Relaxed structures from a DFT study of interstitial H near the interface of amorphous SiO2 on amorphous InGaZnO4

They can include metastable forms and reference structures, such as a clean host or a free molecule. Learned potentials proposed many of the starting structures, and made any amorphous part.

A periodic cell (Ga20HIn20O150Si35Zn20, charge +1), relaxed in r2SCAN:
246
Lattice="11 0 0 0 11 0 0 0 26.3236" pbc="T T T"
Si 9.323 10.098 0.114
O 4.744 10.297 0.094
O 7.63 9.982 0.189
O 6.727 1.905 0.414
O 9.772 0.565 0.467
O 1.557 7.484 0.517
Zn 8.844 2.164 0.605
O 4.647 3.762 0.577
Zn 0.456 5.796 0.581
Ga 6.285 0.17 0.731
O 2.162 2.519 0.733
O 2.085 10.43 0.816
In 5.412 5.812 0.922
O 9.55 6.035 0.998
O 6.646 7.487 1.161
O 10.011 9.05 1.178
In 8.639 7.587 1.9
Ga 0.927 8.744 1.886
Zn 3.014 3.892 1.97
In 1.891 1.019 2.193
O 9.065 3.241 2.191
O 1.078 4.751 2.2
O 6.063 10.815 2.501
O 4.315 5.428 2.681
Zn 4.621 9.405 2.668
O 2.72 8.476 2.826
Ga 10.707 3.63 2.865
O 10.979 7.497 3.087
O 6.024 2.868 3.18
O 0.736 10.265 3.151
O 3.511 10.957 3.321
O 0.481 2.046 3.361
Zn 7.875 2.488 3.468
O 3.165 2.567 3.454
Zn 3.683 7.018 3.735
O 8.178 8.567 3.683
Ga 5.567 4.537 3.783
O 7.027 5.657 3.916
Zn 0.825 5.93 3.891
Zn 7.413 10.309 3.856
In 5.032 1.237 4.004
Ga 2.26 9.855 4.142
O 8.569 0.841 4.246
O 5.147 8.259 4.237
O 10.378 4.549 4.505
In 10.653 0.62 4.664
In 9.986 8.196 4.788
O 2.436 6.165 4.948
Zn 6.848 7.438 4.851
Ga 2.552 2.233 5.169
O 6.178 10.934 5.281
O 1.758 0.583 5.416
In 8.417 4.953 5.357
O 4.785 4.607 5.453
O 7.301 3.172 5.609
O 2.672 9.04 5.703
O 10.557 9.86 5.788
O 4.255 1.917 5.938
O 8.625 6.966 5.86
Zn 5.042 9.371 5.936
O 0.233 7.019 6.108
O 10.116 1.867 6.322
O 1.864 3.585 6.281
Zn 10.865 3.662 6.313
Ga 3.166 4.984 6.273
In 7.92 1.229 6.361
Ga 1.948 7.54 6.497
Ga 5.644 3.51 6.725
O 6.206 7.971 6.888
O 9.442 4.777 7.294
In 2 10.502 7.257
O 3.194 6.452 7.413
Ga 10.011 6.633 7.478
O 8.124 10.5 7.529
O 6.137 1.849 7.629
O 4.251 10.162 7.57
Ga 4.51 0.982 7.674
O 6.523 4.916 7.718
Zn 10.003 9.841 7.653
O 3.992 3.942 7.906
Ga 7.502 8.788 7.914
Zn 5.314 6.617 8.043
O 1.603 8.611 8.163
O 2.752 1.277 8.269
Zn 10.379 1.668 8.335
O 9.216 8.109 8.297
O 8.502 2.23 8.458
Ga 2.413 3.067 8.476
O 0.318 10.984 8.471
Ga 7.958 4.04 8.586
O 0.401 6.139 8.741
O 0.574 3.243 8.793
Ga 6.853 1.462 9.398
In 2.275 6.995 9.404
O 4.371 7.629 9.492
O 6.846 9.028 9.639
O 5.059 0.705 9.696
Ga 10.782 4.689 9.654
In 4.773 9.613 9.73
Zn 4.921 4.19 9.825
O 8.94 4.936 9.913
O 6.676 3.277 9.984
Zn 0.913 9.656 9.979
O 3.193 3.078 10.264
O 3.412 5.618 10.594
O 6.186 5.929 10.567
O 2.833 10.11 10.717
O 7.665 0.687 10.867
In 3.108 1.129 10.878
In 8.348 9.639 10.922
O 10.299 10.33 10.86
Ga 7.907 5.934 11.104
O 1.357 8.019 11.105
O 0.528 4.99 11.329
Ga 4.734 6.748 11.32
O 9.76 2.536 11.452
Zn 2.39 4.28 11.538
O 8.943 7.322 11.669
Ga 10.555 0.893 11.821
In 7.741 2.615 11.835
O 1.252 1.618 11.947
O 4.738 8.495 12.053
In 0.121 6.899 12.36
O 5.755 2.595 12.485
Zn 10.754 3.764 12.619
O 7.659 4.734 12.626
In 2.674 8.954 12.719
O 7.562 9.483 12.858
O 3.61 1.081 12.952
O 4.49 5.7 13.11
H 8.449 4.905 13.183
O 9.902 0.058 13.412
O 2.118 6.877 13.434
Si 5.068 1.506 13.542
O 2.367 4.168 13.473
Ga 5.744 9.183 13.536
O 10.106 5.459 13.631
Zn 8.507 7.926 13.577
O 5.926 0.136 13.658
O 10.406 8.394 13.698
Zn 7.9 0.204 13.796
O 1.354 10.207 13.755
Si 3.033 5.621 13.925
In 1.914 1.93 13.986
O 8.217 2.122 14.023
In 5.735 4.179 14.009
Si 10.821 9.899 14.147
O 10.874 2.665 14.172
O 6.639 7.718 14.395
O 4.064 9.216 14.503
O 4.897 2.451 14.819
Si 9.476 2.543 14.995
Si 9.762 5.451 15.231
O 6.421 5.25 15.522
O 3.401 5.612 15.504
O 8.663 6.65 15.452
O 9.097 4.022 15.565
Si 7.003 6.712 15.631
O 10.356 10.024 15.708
O 2.072 1.998 15.964
O 0.076 5.681 16.112
Si 4.041 9.679 16.08
O 9.713 1.54 16.23
O 5.376 10.568 16.272
O 7.884 10.763 16.444
O 2.731 10.51 16.496
Si 9.491 -0.001 16.664
Si 3.57 5.098 17.043
O 6.621 7.371 17.044
Si 2.45 0.992 17.139
O 4.406 3.74 17.068
O 4.199 8.436 17.084
Si 6.5 0.173 17.24
O 6.296 1.773 17.378
Si 0.573 5.504 17.641
O 2.077 4.914 17.654
Si 4.952 2.514 17.945
Si 5.235 7.49 17.885
O 3.769 1.413 18.001
O 4.427 6.103 17.986
O 1.245 0.915 18.212
O 9.899 10.753 18.194
O 0.565 6.996 18.272
O 10.56 4.551 18.474
O 6.464 10.527 18.722
Si 10.9 0.708 19.054
O 10.06 2.074 19.277
O 5.725 8.077 19.319
O 5.349 3.073 19.419
O 2.596 8.106 19.596
Si 1.147 7.386 19.718
Si 10.329 3.583 19.756
Si 5.859 9.604 19.901
O 4.331 9.967 20.318
O 3.124 4.017 20.424
O 0.26 0.041 20.469
O 0.157 8.406 20.487
O 1.332 6.031 20.567
O 0.655 3.519 20.665
Si 4.704 3.847 20.668
O 9.11 4.124 20.7
O 5.274 5.357 20.861
Si 3.325 8.826 20.861
Si 1.775 4.576 21.087
Si 0.6 9.727 21.331
O 6.714 9.768 21.253
O 4.051 7.659 21.738
O 2.173 9.582 21.705
O 4.955 3.01 22.027
Si 5.018 6.404 22.068
Si 8.821 3.967 22.286
O 6.48 6.962 22.428
O 7.536 3.034 22.537
O 1.925 4.707 22.684
O 10.825 9.815 22.724
Si 6.745 10.364 22.78
O 6.067 0.832 22.869
O 8.899 8.039 22.863
Si 6.103 2.43 22.998
O 10.16 3.422 23.008
O 8.539 5.408 23.041
O 8.326 10.605 23.096
Si 7.85 6.883 23.235
O 4.376 5.561 23.326
Si 9.431 9.48 23.418
O 6.078 9.372 23.847
Si 2.925 5.056 23.89
O 5.772 2.885 24.523
Si 10.573 3.434 24.58
O 2.365 6.344 24.719
O 0.741 2.347 24.827
O 2.973 3.697 24.791
O 7.572 6.926 24.845
O 9.699 9.445 25.003
O 2.996 0.923 25.144
O 2.836 9.086 25.081
O 10.909 4.925 25.178
O 9.136 3.167 25.33
Si 2.25 2.372 25.435
In 8.711 5.268 25.632
In 6.189 8.46 25.643
Si 2.756 7.572 25.704
Si 3.147 10.472 25.907
Si 5.949 3.219 26.094
O 4.311 7.282 26.186
O 6.883 4.555 26.32

A periodic cell (Ga20HIn20O150Si35Zn20, charge +1), relaxed in r2SCAN:
246
Lattice="11 0 0 0 11 0 0 0 26.3236" pbc="T T T"
Si 9.334 10.102 0.116
O 4.775 10.309 0.052
O 7.641 9.984 0.185
O 6.739 1.91 0.412
O 9.779 0.569 0.473
O 1.566 7.491 0.518
Zn 8.857 2.172 0.612
O 4.66 3.764 0.575
Zn 0.463 5.798 0.587
Ga 6.298 0.173 0.734
O 2.179 2.522 0.733
O 2.128 10.442 0.821
In 5.417 5.815 0.917
O 9.556 6.042 0.99
O 6.643 7.496 1.157
O 10.019 9.049 1.177
In 8.636 7.589 1.89
Ga 0.939 8.734 1.897
Zn 3.027 3.892 1.976
In 1.923 1.018 2.2
O 9.075 3.25 2.196
O 1.086 4.748 2.198
O 6.074 10.793 2.498
O 4.334 5.42 2.684
Zn 4.647 9.383 2.708
O 2.752 8.466 2.832
Ga 10.72 3.625 2.872
O 10.997 7.493 3.094
O 0.758 10.253 3.15
O 6.029 2.852 3.177
O 0.49 2.035 3.349
O 3.535 10.942 3.346
Zn 7.887 2.501 3.477
O 3.171 2.553 3.451
O 8.182 8.549 3.679
Ga 5.585 4.523 3.787
Zn 3.697 7.001 3.751
Zn 7.442 10.298 3.849
O 7.047 5.637 3.926
Zn 0.837 5.921 3.893
In 5.064 1.215 4.017
Ga 2.276 9.84 4.149
O 8.581 0.84 4.231
O 5.166 8.232 4.285
O 10.399 4.538 4.517
In 10.663 0.617 4.655
In 9.985 8.183 4.79
O 2.447 6.143 4.944
Zn 6.869 7.412 4.876
Ga 2.572 2.211 5.168
O 6.217 10.903 5.29
O 1.758 0.568 5.418
In 8.435 4.94 5.385
O 4.803 4.585 5.459
O 7.324 3.155 5.591
O 2.644 9.018 5.715
O 10.493 9.87 5.785
O 4.269 1.882 5.929
O 8.623 6.956 5.868
Zn 5.09 9.33 5.975
O 0.216 7.018 6.114
O 10.125 1.866 6.316
O 1.902 3.556 6.303
Zn 10.894 3.659 6.328
Ga 3.191 4.982 6.279
In 7.939 1.218 6.35
Ga 1.923 7.522 6.513
Ga 5.679 3.509 6.737
O 6.251 7.962 6.979
O 9.478 4.773 7.314
In 2.018 10.492 7.26
O 3.051 6.385 7.449
Ga 10.011 6.638 7.501
O 6.172 1.835 7.611
O 4.269 10.151 7.56
O 8.119 10.555 7.621
Ga 4.54 0.976 7.664
O 6.625 4.903 7.683
Zn 10.009 9.864 7.664
O 4.049 3.908 7.914
Ga 7.531 8.833 7.969
O 1.614 8.618 8.192
O 2.778 1.259 8.262
Zn 10.4 1.669 8.331
Zn 5.673 6.577 8.313
O 9.238 8.133 8.302
Ga 2.425 3.052 8.424
O 8.533 2.208 8.479
O 0.337 10.992 8.479
Ga 7.995 4.011 8.617
O 0.591 3.252 8.754
O 0.375 6.175 8.791
Ga 6.907 1.401 9.386
In 2.306 6.95 9.394
O 4.388 7.613 9.47
Ga 10.795 4.678 9.643
O 5.086 0.694 9.671
O 6.849 9.019 9.697
In 4.774 9.608 9.696
Zn 4.893 4.074 9.846
O 6.671 3.244 9.938
Zn 0.902 9.611 9.944
O 8.965 4.894 9.952
O 3.157 3.058 10.242
O 6.285 6.033 10.44
O 3.484 5.579 10.633
O 2.857 10.097 10.71
O 7.677 0.628 10.903
In 3.11 1.115 10.861
O 10.289 10.257 10.861
In 8.337 9.561 11.031
O 1.407 8.008 11.087
Ga 7.931 5.805 11.239
Ga 4.796 6.763 11.241
O 0.555 4.948 11.322
O 9.747 2.492 11.407
Zn 2.39 4.249 11.547
O 8.956 7.289 11.68
Ga 10.533 0.858 11.768
In 7.725 2.617 11.81
O 1.24 1.56 11.903
O 4.76 8.487 12.037
O 5.685 2.527 12.349
In 0.216 6.871 12.333
Zn 10.582 3.804 12.578
O 7.622 4.613 12.623
In 2.673 8.98 12.685
O 3.587 1.05 12.961
O 7.572 9.315 13.084
O 4.657 5.778 13.189
O 9.878 0.025 13.379
O 2.227 6.872 13.381
O 5.945 0.122 13.536
Si 5.065 1.496 13.476
O 2.523 4.165 13.465
Ga 5.703 9.233 13.495
O 10.26 5.504 13.626
Zn 8.665 7.808 13.574
O 10.525 8.389 13.688
O 1.373 10.27 13.758
Zn 7.9 0.173 13.872
In 1.857 1.871 13.939
In 5.979 4.085 13.926
Si 3.133 5.624 13.915
H 5.514 6.786 13.93
O 8.188 2.097 14.037
O 10.848 2.675 14.118
Si 10.844 9.914 14.133
O 6.206 7.414 14.374
O 4.056 9.249 14.481
O 5.048 2.42 14.775
Si 9.463 2.556 14.963
Si 9.745 5.465 15.15
O 8.545 6.654 15.238
O 9.095 4.045 15.517
O 3.427 5.689 15.505
O 6.402 5.092 15.622
Si 6.928 6.563 15.646
O 10.352 10.042 15.689
O 2.091 1.975 15.913
Si 4.048 9.696 16.064
O 9.734 1.57 16.21
O 10.933 5.804 16.161
O 5.389 10.588 16.22
O 7.887 10.807 16.399
O 2.733 10.496 16.507
Si 9.499 0.032 16.643
Si 3.546 5.126 17.027
O 6.641 7.346 17.008
Si 2.446 0.994 17.115
O 4.327 3.736 17.057
O 4.243 8.446 17.053
Si 6.497 0.205 17.207
O 6.28 1.798 17.364
O 2.031 4.983 17.597
Si 0.521 5.563 17.644
Si 4.927 2.53 17.926
Si 5.25 7.49 17.872
O 3.764 1.407 17.985
O 4.433 6.109 17.977
O 1.23 0.936 18.177
O 9.886 10.779 18.177
O 0.537 7.04 18.304
O 10.547 4.577 18.484
O 6.472 10.533 18.678
Si 10.898 0.727 19.04
O 10.061 2.092 19.273
O 5.763 8.086 19.289
O 5.338 3.097 19.394
O 2.601 8.12 19.599
Si 1.151 7.405 19.74
Si 10.326 3.6 19.76
Si 5.881 9.617 19.872
O 4.351 9.972 20.285
O 0.272 0.053 20.448
O 3.122 4.025 20.414
O 0.171 8.422 20.523
O 1.343 6.043 20.573
O 0.655 3.533 20.664
Si 4.704 3.862 20.655
O 9.111 4.137 20.708
O 5.268 5.375 20.848
Si 3.341 8.848 20.854
Si 1.779 4.585 21.088
O 6.735 9.788 21.223
Si 0.619 9.758 21.337
O 4.074 7.685 21.73
O 2.197 9.62 21.695
O 4.969 3.023 22.011
Si 5.029 6.419 22.063
Si 8.83 3.98 22.296
O 6.5 6.962 22.413
O 7.543 3.05 22.546
O 1.935 4.71 22.684
O 10.843 9.854 22.728
O 6.076 0.839 22.844
Si 6.761 10.374 22.759
O 8.917 8.056 22.859
Si 6.109 2.437 22.991
O 10.169 3.43 23.011
O 8.556 5.423 23.051
O 8.34 10.62 23.078
Si 7.865 6.902 23.234
O 4.382 5.578 23.318
Si 9.447 9.5 23.415
O 6.102 9.37 23.819
Si 2.933 5.069 23.89
O 5.77 2.878 24.518
Si 10.585 3.442 24.584
O 2.37 6.36 24.71
O 0.756 2.357 24.827
O 2.984 3.712 24.793
O 7.58 6.946 24.842
O 9.71 9.462 24.999
O 3.01 0.935 25.134
O 2.845 9.097 25.077
O 10.921 4.934 25.177
O 9.15 3.173 25.334
Si 2.265 2.382 25.436
In 8.719 5.277 25.624
In 6.189 8.477 25.635
Si 2.763 7.583 25.702
Si 3.17 10.485 25.898
Si 5.958 3.22 26.088
O 4.317 7.287 26.177
O 6.887 4.562 26.299

A periodic cell (Ga20HIn20O150Si35Zn20, charge -1), relaxed in r2SCAN:
246
Lattice="11 0 0 0 11 0 0 0 26.3236" pbc="T T T"
O 4.793 10.3 0.034
Si 9.338 10.045 0.118
O 7.645 9.95 0.164
O 9.787 0.523 0.413
O 6.755 1.879 0.378
O 1.559 7.476 0.532
Zn 8.883 2.126 0.63
O 4.662 3.74 0.563
Zn 0.471 5.765 0.643
Ga 6.317 0.152 0.728
O 2.188 2.516 0.744
O 2.157 10.458 0.82
In 5.411 5.786 0.924
O 9.563 6.012 1.008
O 6.657 7.452 1.169
O 10.005 9.014 1.207
In 8.649 7.535 1.946
Zn 3.007 3.882 2.022
Ga 0.946 8.676 1.96
In 1.948 1.004 2.222
O 9.078 3.204 2.195
O 1.089 4.729 2.243
O 6.112 10.751 2.481
O 4.337 5.385 2.68
Zn 4.681 9.348 2.732
O 2.746 8.429 2.848
Ga 10.705 3.604 2.911
O 6.037 2.812 3.092
O 10.992 7.439 3.118
O 0.795 10.228 3.145
O 0.48 1.998 3.331
O 3.572 10.91 3.32
O 3.176 2.521 3.466
Zn 7.917 2.451 3.514
O 8.198 8.496 3.718
Ga 5.618 4.474 3.755
Zn 3.706 6.967 3.763
Zn 7.451 10.247 3.87
In 5.098 1.192 3.998
O 7.072 5.586 3.963
Zn 0.814 5.88 4.022
O 8.639 0.74 4.219
O 5.187 8.177 4.248
Ga 2.309 9.833 4.169
O 10.362 4.513 4.533
In 10.711 0.568 4.667
In 10 8.139 4.835
Zn 6.872 7.361 4.901
O 2.494 6.111 4.989
Ga 2.634 2.207 5.215
O 6.184 10.841 5.251
O 1.839 0.544 5.402
O 7.362 2.968 5.436
O 4.825 4.505 5.412
In 8.32 4.879 5.57
O 2.77 8.99 5.704
O 10.714 9.786 5.771
O 4.349 1.878 5.932
O 8.658 6.926 5.913
Zn 5.053 9.319 5.973
O 0.299 6.96 6.104
O 10.196 1.824 6.309
O 1.941 3.566 6.31
Zn 10.933 3.634 6.295
Ga 3.283 4.967 6.326
In 8.017 1.157 6.365
Ga 2.014 7.503 6.532
Ga 5.7 3.364 6.659
O 6.229 7.911 6.909
O 9.605 4.726 7.319
In 2.08 10.464 7.271
O 6.847 4.7 7.36
O 8.258 10.371 7.367
O 3.283 6.439 7.462
Ga 10.099 6.584 7.514
O 6.228 1.721 7.607
Zn 10.123 9.75 7.642
O 4.283 10.139 7.609
Ga 4.56 0.949 7.73
O 4.099 3.894 7.883
Ga 7.565 8.74 7.887
O 1.617 8.572 8.128
O 2.79 1.296 8.198
Zn 5.364 6.741 8.241
Zn 10.459 1.646 8.339
O 9.278 8.063 8.314
O 0.384 10.958 8.444
O 8.575 2.146 8.455
Ga 2.45 3.068 8.469
Ga 8.02 3.968 8.606
O 0.614 3.225 8.819
O 0.475 6.108 8.766
Ga 6.898 1.426 9.425
In 2.292 7.029 9.473
O 4.317 7.77 9.591
O 6.865 9.115 9.567
O 5.066 0.763 9.722
Ga 10.771 4.671 9.669
Zn 4.929 4.208 9.794
O 6.687 3.247 9.872
O 8.927 4.965 9.895
O 6.133 5.883 9.914
In 4.785 9.7 9.885
Zn 0.946 9.755 10.027
O 3.195 3.138 10.255
O 3.482 5.696 10.65
O 2.788 10.241 10.72
O 10.294 10.416 10.812
O 7.697 0.697 10.923
In 8.396 9.582 10.887
In 3.135 1.229 10.998
Ga 7.706 5.974 11.068
O 1.329 8.091 11.103
O 0.525 5.027 11.331
Ga 4.923 6.818 11.289
O 9.752 2.609 11.398
Zn 2.394 4.378 11.537
O 8.917 7.35 11.551
Ga 10.538 0.977 11.789
In 7.714 2.756 11.781
O 1.242 1.672 11.96
H 6.428 7.017 11.974
O 4.654 8.7 12.053
O 5.679 2.539 12.322
In 0.063 6.953 12.317
O 7.485 4.737 12.453
Zn 10.569 3.899 12.62
In 2.637 8.97 12.748
O 7.496 9.51 12.768
O 3.57 1.181 13.082
O 4.466 5.762 13.134
O 9.877 0.125 13.36
O 2.083 6.92 13.431
Zn 7.859 0.288 13.499
Si 5.084 1.611 13.543
O 2.352 4.225 13.478
Zn 8.392 7.899 13.466
Ga 5.695 9.278 13.539
O 10.154 5.557 13.641
O 10.286 8.45 13.626
O 5.894 0.202 13.696
In 5.899 4.328 13.845
O 1.293 10.19 13.754
Si 3.023 5.679 13.926
In 1.855 2.102 13.985
O 8.172 2.165 13.95
Si 10.746 9.93 14.097
O 10.808 2.736 14.153
O 6.625 7.906 14.494
O 4.02 9.255 14.552
O 5.081 2.635 14.766
Si 9.396 2.588 14.948
Si 9.695 5.494 15.19
O 8.614 6.697 15.444
O 9.015 4.065 15.52
O 6.302 5.389 15.505
O 3.309 5.697 15.527
Si 6.964 6.808 15.651
O 10.277 10.063 15.66
O 2.088 2.058 15.965
O 10.985 5.685 16.14
Si 4.002 9.727 16.111
O 9.624 1.579 16.191
O 5.316 10.643 16.315
O 7.841 10.759 16.549
Si 9.438 0.035 16.634
O 2.687 10.55 16.551
Si 3.533 5.148 17.032
Si 2.439 1.056 17.143
O 4.372 3.791 17.07
O 6.611 7.415 17.108
O 4.178 8.498 17.136
Si 6.459 0.215 17.274
O 6.288 1.821 17.399
Si 0.532 5.51 17.637
O 2.042 4.934 17.666
Si 4.941 2.57 17.93
Si 5.207 7.526 17.907
O 3.76 1.468 18.012
O 4.379 6.147 18.001
O 9.933 10.788 18.148
O 1.242 1.031 18.232
O 0.537 6.998 18.291
O 10.54 4.556 18.504
O 6.382 10.585 18.772
Si 10.897 0.735 19.038
O 10.027 2.075 19.321
O 5.346 3.123 19.41
O 5.674 8.104 19.362
O 2.571 8.117 19.629
Si 1.128 7.383 19.729
Si 10.315 3.586 19.776
Si 5.816 9.63 19.933
O 0.267 0.028 20.437
O 4.296 9.986 20.395
O 3.113 4.007 20.454
O 0.128 8.393 20.505
O 1.326 6.034 20.587
O 0.643 3.521 20.687
Si 4.699 3.861 20.669
O 9.106 4.133 20.731
O 5.247 5.377 20.869
Si 3.296 8.828 20.901
Si 1.764 4.577 21.103
Si 0.57 9.727 21.327
O 6.701 9.776 21.273
O 2.131 9.568 21.744
O 4.027 7.662 21.777
O 4.982 3.012 22.017
Si 5.003 6.41 22.087
Si 8.827 3.951 22.313
O 6.475 6.948 22.44
O 7.558 2.993 22.551
O 1.915 4.716 22.701
O 10.774 9.843 22.705
Si 6.717 10.345 22.808
O 6.048 0.818 22.895
O 8.892 8.017 22.86
Si 6.109 2.419 23.003
O 10.172 3.42 23.031
O 8.523 5.386 23.071
O 8.292 10.575 23.16
O 4.372 5.556 23.34
Si 7.841 6.867 23.253
Si 9.414 9.455 23.436
O 6.042 9.333 23.848
Si 2.917 5.065 23.906
O 5.778 2.895 24.517
Si 10.591 3.425 24.605
O 2.364 6.362 24.721
O 0.763 2.339 24.837
O 2.974 3.708 24.8
O 7.573 6.918 24.86
O 9.724 9.374 25.011
O 3.028 0.935 25.127
O 2.847 9.089 25.09
O 10.931 4.914 25.203
O 9.158 3.15 25.351
Si 2.273 2.372 25.451
In 8.725 5.252 25.651
Si 2.756 7.579 25.722
In 6.185 8.451 25.667
Si 3.188 10.484 25.901
Si 5.969 3.201 26.095
O 4.31 7.272 26.198
O 6.897 4.54 26.319

A periodic cell (Ga20HIn20O150Si35Zn20, charge -1), relaxed in r2SCAN:
246
Lattice="11 0 0 0 11 0 0 0 26.3236" pbc="T T T"
O 6.869 4.558 0.016
Si 9.302 10.087 0.118
O 4.744 10.316 0.069
O 7.611 9.984 0.168
O 9.744 0.564 0.436
O 6.713 1.907 0.421
O 1.532 7.493 0.541
O 4.63 3.77 0.581
Zn 0.449 5.791 0.624
Ga 6.275 0.17 0.747
Zn 8.834 2.163 0.67
O 2.156 2.528 0.738
O 2.077 10.457 0.806
In 5.409 5.814 0.959
O 9.547 6.044 1.035
O 6.678 7.465 1.171
O 9.979 9.05 1.193
Ga 0.886 8.732 1.947
Zn 2.988 3.903 1.999
In 8.654 7.578 1.998
In 1.873 1.021 2.201
O 9.027 3.255 2.233
O 1.059 4.761 2.229
O 6.075 10.804 2.506
O 4.31 5.414 2.695
Zn 4.638 9.403 2.757
Ga 10.676 3.648 2.913
O 2.641 8.473 2.862
O 10.88 7.509 3.136
O 6.01 2.887 3.183
O 0.705 10.279 3.154
O 0.43 2.034 3.316
O 3.494 10.94 3.284
O 3.146 2.546 3.433
Zn 7.86 2.503 3.552
Zn 3.616 6.998 3.721
Ga 5.583 4.555 3.817
O 8.151 8.582 3.755
O 7.052 5.676 3.947
In 5.016 1.232 3.979
Zn 0.745 5.945 3.972
Zn 7.355 10.314 3.995
O 5.108 8.176 4.216
Ga 2.229 9.887 4.173
O 8.529 0.836 4.3
O 10.357 4.567 4.534
In 10.641 0.652 4.69
O 2.39 6.187 4.947
Zn 6.803 7.43 4.918
In 9.95 8.268 4.875
Ga 2.588 2.259 5.177
O 5.967 10.831 5.251
O 1.806 0.599 5.372
In 8.434 4.997 5.42
O 4.777 4.655 5.463
O 7.302 3.198 5.593
O 2.702 9.044 5.719
O 10.781 9.866 5.821
O 4.315 1.979 5.909
O 8.598 7.036 5.969
Zn 4.899 9.285 5.958
O 1.885 3.608 6.225
O 0.18 7.057 6.153
O 10.139 1.884 6.311
Ga 3.15 5.024 6.277
In 8.052 1.38 6.476
Zn 10.897 3.624 6.515
Ga 1.889 7.582 6.535
Ga 5.618 3.513 6.729
O 6.168 7.939 6.899
O 8.241 10.402 7.064
O 9.453 4.818 7.304
In 1.955 10.555 7.255
O 2.987 6.412 7.451
Ga 4.548 0.969 7.62
O 6.592 4.924 7.64
Ga 9.976 6.696 7.561
O 4.244 10.163 7.614
O 6.157 1.848 7.674
Ga 7.489 8.89 7.749
Zn 10.049 9.962 7.66
O 4.002 3.938 7.903
O 2.786 1.303 8.136
O 1.607 8.67 8.19
Zn 5.714 6.622 8.377
O 9.168 8.212 8.406
O 0.321 0.082 8.528
O 8.477 2.228 8.491
Ga 2.416 3.048 8.457
O 0.589 3.38 8.631
Ga 7.956 4.054 8.585
O 0.341 6.271 8.828
Zn 10.354 1.727 8.963
In 2.338 6.959 9.412
O 6.881 9.355 9.439
O 4.375 7.643 9.474
Ga 6.789 1.528 9.57
Ga 10.8 4.743 9.65
In 4.776 9.625 9.731
O 5.041 0.743 9.756
Zn 4.822 4.087 9.809
O 8.952 4.984 9.84
O 6.625 3.4 9.956
Zn 1.021 9.582 9.957
O 3.12 3.011 10.251
O 6.405 6.348 10.355
O 3.592 5.534 10.57
In 8.54 9.085 10.673
O 2.876 10.108 10.743
O 10.349 10.079 10.797
O 10.091 2.204 10.879
O 7.699 0.891 11.041
In 3.244 1.112 11.036
O 1.477 7.935 11.12
Ga 7.939 5.801 11.22
O 0.634 4.928 11.286
Ga 4.856 6.73 11.323
Zn 2.465 4.274 11.56
O 9.085 7.196 11.612
Ga 10.691 0.688 11.7
In 7.811 2.878 11.877
O 1.366 1.436 12.004
H 9.152 4.088 12.008
O 4.76 8.481 12.043
O 5.726 2.525 12.39
Zn 10.642 3.643 12.41
In 0.211 6.833 12.382
O 7.54 9.306 12.521
O 7.223 4.903 12.624
In 2.723 8.918 12.743
Zn 7.925 0.204 12.976
O 3.68 1.063 13.12
O 4.506 5.78 13.114
O 9.944 10.993 13.28
O 2.479 4.154 13.484
O 2.14 6.884 13.484
Zn 8.519 7.889 13.518
Ga 5.808 9.189 13.482
O 6.031 0.086 13.592
Si 5.201 1.498 13.561
O 10.322 5.465 13.651
O 10.393 8.351 13.651
O 8.251 2.02 13.85
O 1.366 10.111 13.782
Si 3.073 5.636 13.936
In 1.919 1.946 13.99
O 10.869 2.608 14.01
In 5.805 4.237 13.976
Si 10.809 9.849 14.094
O 6.74 7.852 14.462
O 4.12 9.224 14.502
O 5.177 2.453 14.848
Si 9.462 2.475 14.837
Si 9.775 5.384 15.15
O 9.077 3.95 15.415
O 8.669 6.572 15.416
O 3.385 5.636 15.525
O 6.281 5.369 15.569
Si 7.034 6.747 15.644
O 10.299 9.987 15.637
O 2.115 2.029 15.969
O 9.714 1.507 16.107
Si 4.087 9.713 16.062
O 0.021 5.576 16.159
O 5.381 10.654 16.27
O 2.76 10.525 16.496
O 7.892 10.732 16.597
Si 9.486 10.988 16.605
Si 2.497 1.013 17.131
O 4.411 3.76 17.087
Si 3.59 5.13 17.05
O 6.699 7.412 17.087
O 4.266 8.484 17.089
Si 6.503 0.205 17.273
O 6.346 1.811 17.433
O 2.1 4.947 17.689
Si 0.566 5.466 17.652
Si 4.983 2.539 17.947
Si 5.287 7.514 17.879
O 3.816 1.423 17.998
O 4.454 6.139 17.987
O 10.01 10.75 18.113
O 1.317 0.972 18.236
O 0.518 6.966 18.284
O 10.596 4.508 18.533
O 6.37 10.571 18.766
Si 10.954 0.695 19.019
O 10.082 2.032 19.3
O 5.719 8.087 19.346
O 5.344 3.09 19.439
O 2.55 8.08 19.613
Si 1.1 7.357 19.724
Si 10.343 3.535 19.794
Si 5.811 9.614 19.923
O 0.296 0 20.431
O 4.278 9.943 20.361
O 3.111 4.026 20.458
O 0.11 8.372 20.504
O 1.285 6.008 20.586
O 0.65 3.482 20.736
Si 4.692 3.844 20.687
O 9.104 4.068 20.72
O 5.274 5.346 20.892
Si 3.283 8.788 20.88
Si 1.756 4.569 21.119
Si 0.57 9.7 21.327
O 6.668 9.781 21.279
O 2.128 9.52 21.743
O 4.016 7.625 21.753
O 4.937 2.998 22.044
Si 5.007 6.395 22.092
Si 8.802 3.947 22.303
O 6.463 6.971 22.443
O 7.518 3.011 22.558
O 1.915 4.736 22.713
O 10.772 9.84 22.703
Si 6.702 10.352 22.811
O 6.029 0.822 22.917
O 8.883 8.032 22.869
Si 6.08 2.422 23.024
O 10.131 3.414 23.049
O 8.514 5.401 23.018
O 8.283 10.593 23.132
Si 7.837 6.872 23.243
O 4.376 5.556 23.357
Si 9.402 9.476 23.43
Si 2.92 5.065 23.92
O 6.043 9.345 23.866
O 5.756 2.899 24.54
Si 10.553 3.442 24.619
O 0.729 2.358 24.843
O 2.965 3.696 24.796
O 2.371 6.349 24.757
O 7.566 6.912 24.851
O 9.694 9.428 25.009
O 2.985 0.931 25.131
O 2.829 9.087 25.098
O 10.894 4.939 25.198
Si 2.241 2.375 25.447
O 9.128 3.177 25.385
In 8.699 5.279 25.688
Si 2.744 7.583 25.746
In 6.185 8.457 25.679
Si 3.143 10.485 25.912
Si 5.935 3.223 26.115
O 4.298 7.295 26.236
